Relaxed structures: In0.4375Al0.5625As0.25P0.75/Al0.0625Ga0.9375As0.875P0.125 on GaAs(001)

Each layer is strained to the substrate's lattice, and an alloy is one quasirandom cell.

A superlattice of the two layers (Al14As25Ga22In12P23), relaxed in r2SCAN:
96
Lattice="7.9917 0 0 0 7.9917 0 0 0 33.9956" pbc="T T T"
In 0 4.077 0.735
In 7.966 7.928 0.709
Al 4.042 7.957 0.709
In 4.001 4.042 0.765
As 2.115 7.888 2.185
P 5.891 7.887 2.157
P 1.993 4.106 2.302
P 6.005 4.097 2.282
In 5.971 1.962 3.63
Al 5.964 6.026 3.618
In 2.028 2.005 3.706
Al 2.035 5.99 3.711
P 7.957 6.11 4.927
P 7.967 1.903 5.15
P 4.044 5.994 5.053
P 4.031 2.006 5.246
Al 7.923 7.939 6.438
Al 4.073 4.043 6.462
In 7.927 4.067 6.458
Al 4.064 7.952 6.453
As 1.993 7.869 7.753
As 2.108 4.111 7.876
P 5.998 7.972 7.859
P 5.888 4.014 7.969
Al 5.996 1.976 9.228
In 1.994 1.955 9.299
Al 2.028 6.034 9.331
Al 5.964 6.019 9.252
P 7.972 5.989 10.522
P 4.018 6.106 10.644
P 7.865 2.011 10.659
As 4.121 1.896 10.793
In 7.916 7.945 12.115
In 4.007 4.091 12.192
In 7.962 4.052 12.151
Al 4.06 7.896 12.182
As 2.072 7.875 13.587
P 5.903 7.854 13.645
P 1.978 4.097 13.694
P 5.997 4.11 13.725
In 2.013 1.996 15.098
In 5.964 1.97 15.059
Al 1.992 5.976 15.113
Al 5.982 6 15.108
P 3.994 5.996 16.448
P 7.978 6.008 16.434
P 4.005 1.987 16.634
P 7.97 1.973 16.577
Ga 3.999 4.038 17.83
Ga 7.978 4.017 17.788
Ga 7.948 7.957 17.841
Ga 4.033 7.942 17.866
As 1.978 4.025 19.212
As 6.004 4.022 19.223
As 1.984 7.957 19.224
P 6.002 7.956 19.218
Ga 5.996 1.946 20.544
Ga 1.991 1.996 20.577
Ga 6.041 6.036 20.623
Al 1.943 5.991 20.66
As 4.002 1.989 21.972
As 7.982 1.989 21.978
As 4 5.998 21.992
P 7.98 6 22.006
Ga 3.996 0 23.396
Ga 4.004 3.993 23.384
Ga 7.982 4.034 23.354
Ga 7.99 7.952 23.364
As 1.99 4 24.783
As 6.001 4 24.785
As 1.988 7.986 24.787
As 6.002 7.987 24.789
Ga 1.99 1.992 26.195
Ga 6.003 2 26.186
Ga 1.996 5.999 26.206
Ga 5.997 5.991 26.199
As 4.005 1.99 27.594
As 7.985 1.998 27.607
As 4.003 6.002 27.605
As 7.987 5.995 27.621
Ga 4.045 0.002 29.03
Ga 7.949 0.01 29.028
Ga 0.004 3.988 29.02
Ga 3.996 3.995 28.992
As 1.998 0.002 30.391
P 6.001 0.005 30.394
As 2.015 3.996 30.423
As 5.983 3.992 30.408
Ga 2.025 1.983 31.816
Ga 5.983 1.951 31.774
Al 1.972 6.011 31.811
Ga 6.026 6.043 31.761
P 7.984 5.997 33.088
As 4.016 1.919 33.246
As 7.988 2.008 33.164
As 4.01 6.087 33.162
